Relaxed structures: amorphous Sb15Ge14Se36S35

A learned potential made each cell by melting and quenching, and DFT then relaxed it at 0 K.

A cell of the glass, with its volume free (Ge14S34Sb14Se35), relaxed in r2SCAN+rVV10:
97
Lattice="14.2181 0 0 0 14.2181 0 0 0 14.2181" pbc="T T T"
S 4.855 2.122 0.392
S 12.476 4.423 0.393
Se 10.3 8.076 0.43
S 1.282 8.65 0.507
Se 9.677 1.646 0.743
Ge 13.936 10.274 0.824
Ge 8.033 7.859 1.108
S 10.123 11.951 1.089
Se 1.933 4.265 1.158
S 0.7 12.228 1.2
Ge 11.692 2.618 1.584
Se 7.936 5.554 1.626
S 13.635 1.496 1.682
Ge 3.489 2.726 2.054
Se 4.139 7.287 2.52
Ge 2.136 8.512 2.557
S 12.711 9.642 2.607
Sb 4.454 13.593 2.826
S 8.271 9.188 2.881
S 2.565 0.984 3.076
Se 6.455 0.966 3.153
Se 11.365 4.012 3.466
S 4.73 3.835 3.565
Se 2.526 10.533 3.688
Se 0.542 7.18 3.882
Se 12.809 11.472 3.89
S 9.71 0.673 4.247
Sb 7.795 6.068 4.209
Sb 6.368 10.148 4.15
Sb 3.096 5.506 4.293
S 7.969 11.977 4.263
S 10.106 6.686 4.64
Ge 9.897 2.848 4.878
S 7.869 3.724 5.016
Ge 0.578 10.74 5.029
Se 13.136 14.189 5.088
S 4.538 12.96 5.213
Sb 6.851 13.878 5.38
S 1.55 3.994 5.721
Se 0.263 8.461 5.828
Sb 9.68 8.746 5.966
Ge 10.972 0.288 6.068
S 4.652 6.026 6.195
Se 7.108 8.851 6.309
Se 3.105 2.876 6.676
Se 1.497 11.883 6.89
Se 10.875 2.452 7.023
Sb 0.55 0.108 7.137
S 10.117 12.762 7.117
Se 4.09 9.771 7.646
Sb 12.284 11.701 7.648
Se 4.198 4.621 7.831
Se 9.688 7.479 8.221
Se 7.258 2.318 8.438
S 6.419 12.31 8.548
Sb 12.111 8.248 8.638
Se 2.938 8.064 8.693
Se 8.096 4.467 8.894
Se 13.107 13.769 8.998
Se 4.544 0.908 9.116
Ge 5.467 10.554 9.447
S 1.024 5.604 9.457
Se 1.014 9.255 9.514
S 2.8 13.693 9.454
Se 8.803 0.958 9.586
S 11.498 10.468 9.56
S 6.828 8.798 9.883
Se 13.48 2.697 10.008
S 11.494 3.675 10.109
S 0.775 4.075 10.818
Sb 7.369 13.345 10.784
S 5.133 6.1 10.921
S 12.246 7.252 10.857
Ge 7.201 5.156 10.997
S 5.485 0.78 11.069
Sb 0.441 7.319 11.17
S 4.39 10.656 11.371
Se 3.888 4.352 11.486
Se 8.915 6.728 11.551
Sb 3.326 12.886 11.731
S 1.006 11.926 11.757
S 10.613 3.221 11.885
Ge 7.732 8.755 11.913
Se 10.88 13.456 11.936
S 9.172 10.488 11.996
S 7.216 3.583 12.556
Se 12.712 10.286 13.013
Se 10.82 4.955 13.246
Se 12.523 0.215 13.35
Ge 0.408 13.242 13.433
S 1.971 0.631 13.625
Se 7.237 13.865 13.632
Sb 5.21 4.414 13.755
Se 6.334 8.63 13.845
Ge 10.449 10.286 13.839
Sb 0.414 2.602 13.903
Ge 9.501 13.644 13.928

A cell of the glass, with its volume free (Ge14S36Sb16Se37), relaxed in r2SCAN+rVV10:
103
Lattice="14.4964 0 0 0 14.4964 0 0 0 14.4964" pbc="T T T"
Se 7.909 2.204 0.225
Se 3.352 12.228 0.298
Se 13.053 12.709 0.251
Ge 7.521 14.369 0.437
Sb 10.764 7.643 0.636
Se 14.487 7.017 0.665
Se 13.177 10.386 0.764
Sb 2.023 14.372 0.902
S 10.682 5.102 1.046
Se 9.61 13.375 1.021
Se 14.013 4.777 1.125
Se 8.833 11.225 1.122
Se 5.534 6.156 1.409
S 12.702 1.194 2.04
Ge 7.305 7.586 2.108
S 6.161 13.799 2.084
S 3.126 8.661 2.489
Sb 5.243 1.474 2.705
Se 2.353 4.845 2.808
Sb 10.071 2.535 2.933
S 1.281 11.905 2.931
Ge 3.921 6.624 3.03
Ge 13.774 10.941 2.968
S 2.94 0.624 3.095
S 8.986 6.536 3.146
Se 13.868 2.294 3.396
Se 6.659 9.406 3.467
S 7.928 3.567 3.724
S 14.237 9.039 4.005
Se 11.82 4.426 4.05
S 10.287 9.401 4.126
S 12.435 12.333 4.109
Sb 2.087 9.86 4.333
Se 0.971 5.802 4.46
S 9.739 0.917 4.783
S 3.76 11.784 4.8
S 5.822 0.992 5.075
S 4.68 6.398 5.112
S 8.37 6.528 5.102
Ge 7.803 1.977 5.278
Ge 11.283 10.922 5.374
Se 13.524 1.157 5.475
Sb 8.262 8.946 5.488
Sb 1.443 14.234 5.719
Ge 2.656 6.572 6.036
Se 5.505 11.408 5.993
S 2.806 1.751 6.177
Se 11.427 4.097 6.31
S 2.264 8.702 6.521
S 9.998 12.05 6.734
Se 12.846 9.559 6.783
Sb 0.681 3.684 6.866
Se 13.105 5.299 7.394
Se 7.858 2.501 7.58
Se 5.578 13.187 7.611
Se 6.892 6.313 7.816
Se 13.987 11.283 7.792
S 12.738 14.403 7.85
Se 2.344 5.4 8.037
Se 10.882 8.824 8.068
S 1.786 13.647 8.113
Sb 5.531 3.59 8.205
Ge 2.564 1.231 8.37
Sb 10.955 1.492 8.408
Sb 11.48 12.512 8.795
S 0.762 2.413 9.05
S 4.457 1.522 9.415
Se 6.469 12.099 9.446
S 9.713 14.262 9.527
Se 11.96 7.419 9.583
Sb 6.377 8.038 9.603
Se 2.944 10.083 9.624
Sb 8.675 5.114 10.091
S 11.994 2.787 10.296
Se 6.445 3.862 10.605
Ge 4.477 11.537 10.65
S 4.579 6.845 10.899
Se 13.431 13.745 11.037
S 8.2 7.33 11.086
Se 0.367 5.632 11.336
S 3.382 13.371 11.272
Sb 11 9.036 11.433
Ge 3.657 8.754 11.497
Sb 1.82 3.49 11.762
Ge 12.703 1.4 11.873
S 13.105 10.31 11.903
Se 9.933 12.476 12.184
Sb 9.029 2.062 12.313
S 5.201 10.21 12.309
S 9.343 4.448 12.453
Ge 12.317 12.283 12.518
Se 6.717 13.574 12.823
S 11.521 7.146 12.88
S 2.137 8.62 13.108
Se 0.03 2.181 13.191
Se 9.2 10.535 13.25
Ge 1.39 6.518 13.272
Ge 4.384 13.686 13.255
S 11.126 1.183 13.421
Se 2.91 4.8 13.81
S 3.68 1.172 14.016
S 12.204 4.356 14.43
Se 8.22 7.833 14.452

A cell of the glass, with its volume free (Ge14S34Sb14Se35), relaxed in r2SCAN+rVV10:
97
Lattice="14.1771 0 0 0 14.1771 0 0 0 14.1771" pbc="T T T"
Se 4.125 10.755 0.618
Sb 13.102 10.543 0.696
Se 11.025 6.099 0.911
Se 6.447 11.287 1.077
Se 13.367 0.531 1.546
Se 3.233 0.206 1.575
Sb 11.732 3.678 1.583
Se 1.556 8.141 1.569
S 13.56 8.355 1.793
S 0.987 11.433 1.85
Se 2.451 2.322 1.895
Se 9.451 12.403 1.933
Sb 7.522 14.138 2.321
S 6.793 5.017 2.507
S 13.87 4.358 2.622
S 8.338 8.014 2.619
Ge 10.117 6.759 2.95
Ge 13.947 12.917 2.983
S 8.802 1.949 3.141
S 5.069 8.487 3.201
Sb 0.285 2.12 3.517
Sb 5.43 3.269 3.569
Se 12.213 11.43 3.774
S 3.778 5.073 4.028
S 10.387 12.594 3.955
Sb 6.733 6.873 4.124
S 11.486 8.069 4.244
S 5.943 10.077 4.19
Se 9.713 4.857 4.39
S 1.171 13.833 4.449
S 12.207 1.517 4.526
S 7.023 13.743 4.744
S 2.639 10.415 4.801
Ge 8.037 1.528 5.181
Se 11.803 5.077 5.475
S 10.109 8.464 5.67
Ge 2.401 4.745 5.759
Se 1.259 6.859 5.791
Se 1.151 2.788 5.964
Se 6.505 3.175 5.953
Ge 4.528 10.101 5.973
Se 0.99 10.335 6.256
Sb 11.908 2.611 6.66
S 8.681 11.284 6.786
Sb 1.026 12.9 6.95
Se 12.553 12.972 6.899
Se 9.596 1.407 6.991
Se 4.998 8.04 7.034
Se 4.47 12.011 7.409
Sb 10.901 6.867 7.526
Ge 2.889 7.08 7.51
S 3.427 4.918 7.747
Se 12.365 10.903 8.076
Se 9.284 5.051 8.408
Sb 7.643 12.917 8.354
Ge 10.015 10.759 8.469
Se 3.584 0.73 8.626
Se 12.973 5.608 8.953
Se 9.818 8.567 9.34
Se 5.739 11.393 9.298
S 0.007 1.782 9.437
S 2.065 8.022 9.352
Sb 12.701 14.017 9.867
Ge 1.806 0.579 10.041
Ge 11.029 4.792 10.028
S 9.389 12.276 9.98
Se 0.748 12.557 9.966
Se 10.754 2.462 10.444
S 4.785 3.01 10.37
S 5.397 6.487 10.395
S 7.706 1.003 10.689
Ge 3.265 6.918 10.891
S 2.223 4.946 11.234
Sb 12.348 7.857 11.243
Sb 5.196 0.741 11.327
Ge 5.604 4.6 11.658
S 10.696 6.094 11.776
Se 2.358 1.271 12.268
Se 7.881 4.519 12.261
Se 7.529 9.678 12.313
Se 12.568 13.965 12.521
Ge 7.8 2.148 12.578
S 3.39 8.253 12.637
Ge 11.508 1.88 12.653
Se 13.933 6.557 12.847
S 11.139 9.472 12.804
S 0.283 10.177 12.822
S 3.668 12.044 13.089
S 7.27 11.675 13.27
Se 2.516 4.646 13.379
Ge 1.292 8.241 13.392
Se 9.221 8.666 13.543
S 5.965 1.54 13.643
S 12.875 3.358 13.573
S 4.679 4.987 13.698
Sb 1.681 13.387 13.836
Se 9.593 1.606 14.037

A cell of the glass, with its volume free (Ge14S36Sb16Se37), relaxed in r2SCAN+rVV10:
103
Lattice="14.2765 0 0 0 14.2765 0 0 0 14.2765" pbc="T T T"
Se 9.181 10.605 0.018
Se 2.109 2.416 0.174
Ge 7.538 2.96 0.31
S 13.958 5.656 0.296
Se 3.58 5.523 0.547
S 1.422 8.735 0.479
Ge 0.059 3.451 0.654
Se 7.538 5.313 0.675
S 6.388 8.364 0.877
Sb 6.289 12.121 1.154
S 8.707 12.479 1.205
Se 10.834 4.212 1.638
Se 12.521 11.232 1.795
S 11.52 0.591 2.005
Se 2.823 11.617 2.012
Se 8.124 1.591 2.186
Sb 4.187 0.868 2.391
Se 6.194 9.851 2.495
Sb 13.585 13.603 2.458
Ge 8.975 5.354 2.554
Sb 0.151 8.458 2.561
S 4.907 3.24 2.819
Se 14.228 3.01 2.977
S 9.445 7.516 2.953
Se 3.825 7.737 3.475
Se 1.255 10.745 3.543
Ge 12.154 3.998 3.574
Se 1.734 6.682 3.711
S 5.754 13.734 3.683
Ge 6.83 2.822 3.82
Ge 11.076 0.594 4.203
S 7.925 4.699 4.409
Se 2.654 0.851 4.491
Se 12.834 6.067 4.497
Ge 10.923 7.498 4.637
S 11.883 9.557 4.664
Se 8.959 14.141 4.767
Se 8.285 10.379 5.02
Se 12.849 13.515 5.005
Se 11.179 2.732 5.276
S 4.615 11.023 5.583
Sb 3.439 8.845 5.781
Sb 4.802 0.191 5.873
S 6.345 2.155 5.911
Se 13.282 9.027 6.29
Sb 9.829 12.048 6.278
Se 0.604 3.76 6.451
Ge 6.484 10.188 6.504
S 10.009 7.294 6.656
Se 5.807 7.896 6.692
Sb 3.833 4.261 6.918
Sb 1.151 1.291 7.102
S 0.678 12.311 7.19
S 7.885 12.839 7.712
Ge 11.465 8.613 7.822
S 3.334 2.141 8.141
S 12.912 5.74 8.118
S 5.95 4.61 8.292
Se 2.626 6.206 8.276
Sb 12.835 13.169 8.37
S 7.095 11.114 8.462
Se 10.561 10.562 8.633
Se 10.662 3.326 8.815
Se 9.356 1.306 8.917
Sb 0.651 4.587 8.903
S 13.882 1.137 9.011
Ge 1.331 11.884 9.249
Sb 5.662 6.745 9.436
Se 8.288 6.775 9.493
S 2.362 9.863 9.541
Se 12.326 7.296 9.605
S 4.301 10.427 9.614
Se 2.725 13.657 9.918
S 10.714 0.103 10.193
S 13.683 11.945 10.353
S 11.433 3.637 10.834
S 8.62 8.512 10.817
S 6.059 13.838 10.849
Sb 5.901 2.981 11.34
S 3.401 3.344 11.265
Sb 9.499 12.481 11.405
Sb 4.144 12.194 11.525
S 5.909 5.51 11.905
S 2.139 6.655 11.883
Se 9.935 4.564 12.145
Se 12.267 9.661 12.358
Ge 3.726 5.177 12.465
S 2.262 10.78 12.495
Se 7.45 13.803 12.539
Sb 0.728 1.141 12.628
Se 8.868 2.464 12.639
Se 9.017 7.9 12.882
Se 6.156 10.809 13
S 11.238 13.234 12.952
Se 11.38 7.673 13.206
S 13.008 2.352 13.521
S 3.683 13.734 13.502
S 5.53 2.456 13.742
Se 4.858 8.906 13.713
S 0.093 13.326 13.857
Ge 11.475 11.261 13.978
Ge 1.629 6.642 14.089
Ge 2.073 12.307 14.091

A cell of the glass, with its volume free (Ge14S34Sb14Se35), relaxed in r2SCAN+rVV10:
97
Lattice="14.1196 0 0 0 14.1196 0 0 0 14.1196" pbc="T T T"
S 4.301 13.759 0.002
Se 11.865 1.667 0.232
Se 8.737 3.332 0.216
S 5.031 3.799 0.153
Sb 12.828 13.365 0.343
Ge 6.956 4.855 0.611
S 5.329 12.131 0.596
Se 1.98 2.219 0.748
S 2.199 5.62 0.656
Se 12.839 5.022 0.892
Ge 1.909 9.055 0.937
S 8.485 13.782 1.213
Se 1.58 11.269 1.582
Se 6.814 9.194 1.794
Se 1.211 0.401 1.91
Ge 8.32 1.758 1.976
Ge 9.159 8.827 1.963
Sb 0.913 4.136 2.313
Ge 5 3.708 2.428
S 9.38 6.648 2.43
Ge 11.757 1.403 2.598
S 6.477 5.381 2.724
S 12.056 13.336 2.765
Se 2.621 7.962 2.964
Se 12.71 8.302 3.021
Se 6.198 1.741 3.097
Se 9.948 10.479 3.468
Sb 3.388 10.761 3.451
S 9.863 2.132 3.57
S 13.36 2.57 3.65
S 3.184 4.009 3.64
Sb 11.57 6.056 3.635
S 1.838 0.52 4.006
Se 3.8 13.516 3.965
Se 6.526 8.855 4.1
Se 7.099 12.876 4.351
S 0.291 5.375 4.528
Sb 0.575 7.8 4.632
Ge 7.934 10.681 4.716
S 1.911 10.728 5.377
Se 10.472 7.051 5.833
S 3.242 6.973 6.016
S 10.661 13.211 6.135
Se 9.141 5.171 6.326
Se 12.093 9.815 6.307
Sb 3.081 12.716 6.496
S 4.998 0.805 6.653
Se 11.935 2.311 6.755
S 8.218 1.714 6.901
S 5.434 4.17 6.852
Sb 6.97 13.476 6.904
S 6.295 7.47 7.011
Se 8.374 10.278 7.041
Se 5.068 11.33 7.2
Ge 10.487 11.313 7.237
Ge 3.508 5.156 7.273
S 1.935 3.576 7.377
Ge 10.827 4.161 7.696
Sb 10.2 0.767 7.924
Sb 4.209 8.385 7.925
S 0.226 12.211 7.913
Ge 13.523 10.14 8.105
S 12.296 5.706 8.379
S 0.75 8.41 8.436
Sb 5.408 2.377 8.517
Sb 7.85 7.25 8.893
Se 2.827 2.642 9.167
Se 3.349 6.258 9.442
Se 10.46 11.402 9.636
S 9.924 3.621 9.704
S 6.991 5.191 10.009
Ge 14.004 12.621 10.086
Se 7.342 12.633 10.299
Se 12.95 0.542 10.413
Ge 11.413 5.185 10.369
S 6.261 8.591 10.36
Se 12.56 10.48 10.365
Se 2.724 10.538 10.462
Se 1.086 8.893 10.616
Se 5.073 13.41 10.598
Se 10.618 7.232 11.194
Sb 5.416 6.488 11.295
Se 0.369 5.518 11.485
Se 1.712 12.729 11.534
S 12.873 4.031 11.597
Se 0.395 0.889 12.173
S 7.905 11.924 12.269
Se 5.358 0.708 12.45
Sb 9.257 13.91 13.006
Se 4.4 10.721 13.112
S 11.041 12.237 13.219
S 7.476 6.598 13.447
Sb 10.029 6.553 13.729
Ge 0.336 6.218 13.789
S 0.155 8.475 13.809
S 3.914 8.784 13.99
S 10.154 8.986 14.092

A cell of the glass, with its volume free (Ge14S36Sb16Se37), relaxed in r2SCAN+rVV10:
103
Lattice="14.4858 0 0 0 14.4858 0 0 0 14.4858" pbc="T T T"
Ge 13.528 6.491 0.098
S 2.895 2.571 0.237
S 6.611 2.975 0.227
S 11.676 11.688 0.17
Se 0.858 11.87 0.46
S 9.005 13.947 0.48
Ge 5.414 9.801 0.565
Se 13.549 2.424 0.839
Sb 11.493 9.306 0.77
Sb 1.939 14.354 0.822
S 5.871 11.951 1.004
Sb 1.287 4.251 1.311
Se 4.136 5.604 1.414
Ge 10.22 12.527 1.641
Se 2.257 8.662 1.747
Sb 4.741 3.034 1.79
Se 9.613 2.494 2.149
Sb 11.87 3.961 2.254
Se 13.739 6.305 2.426
Se 9.104 10.555 2.4
S 5.92 8.883 2.511
Se 1.212 10.817 2.455
Se 3.685 13.93 2.742
Se 13.298 9.962 3.133
Sb 6.676 11.168 3.199
Se 9.94 7.042 3.343
S 11.173 13.602 3.345
S 7.497 14.307 3.412
Ge 9.601 0.691 3.588
Se 0.042 13.659 4
Se 2.07 2.551 4.096
S 7.24 4.82 4.208
S 12.506 2.644 4.268
Ge 2.197 0.168 4.431
Sb 11.374 8.942 4.555
Ge 8.232 6.673 4.908
Ge 0.015 3.004 5.228
Se 2.695 8.351 5.514
S 6.961 8.443 5.502
Sb 3.165 11.384 5.462
Ge 7.404 0.336 5.608
S 9.475 1.202 5.797
S 9.868 10.514 5.799
S 5.797 1.867 5.891
Se 0.642 10.758 5.924
Se 0.248 5.219 6
Sb 12.154 5.493 5.977
S 14.228 12.764 5.99
Se 3.177 13.851 6.42
Sb 7.255 3.756 6.466
S 12.449 7.91 6.462
S 14.34 1.382 6.678
Se 7.075 12.913 6.925
S 9.048 6.31 6.982
S 5.345 5.188 7.112
S 3.961 8.497 7.217
Ge 7.96 8.219 7.5
Se 4.328 10.624 7.689
Se 9.706 9.835 7.859
Se 3.117 2.697 8.211
Se 11.661 4.422 8.343
Sb 9.019 13.083 8.702
Sb 0.624 2.319 8.889
Ge 5.989 5.781 9.144
Se 0.938 14.144 9.137
Se 6.599 8.096 9.412
Se 13.748 8.526 9.378
Se 8.47 0.984 9.607
S 4.677 13.957 9.632
Se 13.309 5.102 9.844
S 12.291 1 9.947
Se 7.826 4.474 9.889
S 7.613 11.534 10.049
Ge 3.599 3.526 10.385
S 4.115 5.743 10.407
Se 1.346 8.594 10.439
S 12.648 7.072 10.613
Se 2.781 11.89 10.649
Sb 13.504 13.479 10.772
Ge 5.951 12.775 10.901
Ge 10.351 0.825 11.059
S 5.299 2.501 11.431
Sb 2.519 0.16 11.615
Se 1.685 2.988 11.613
S 10.492 13.157 11.643
S 4.621 11.075 11.669
Se 1.213 10.505 11.804
Se 7.738 5.364 12.042
S 6.856 13.943 12.564
S 0.188 14.385 12.748
Se 10.252 2.442 12.772
Sb 12.738 3.328 12.89
Ge 5.885 4.085 12.924
Se 6.605 8.994 13.133
Sb 8.601 12.345 13.125
S 10.017 8.609 13.205
Se 4.253 5.734 13.527
S 0.801 5.464 13.678
S 3.696 13.955 13.714
S 11.69 5.381 13.795
Se 13.544 8.719 13.785
S 8.33 7.931 14.077
S 3.274 9.283 14.446
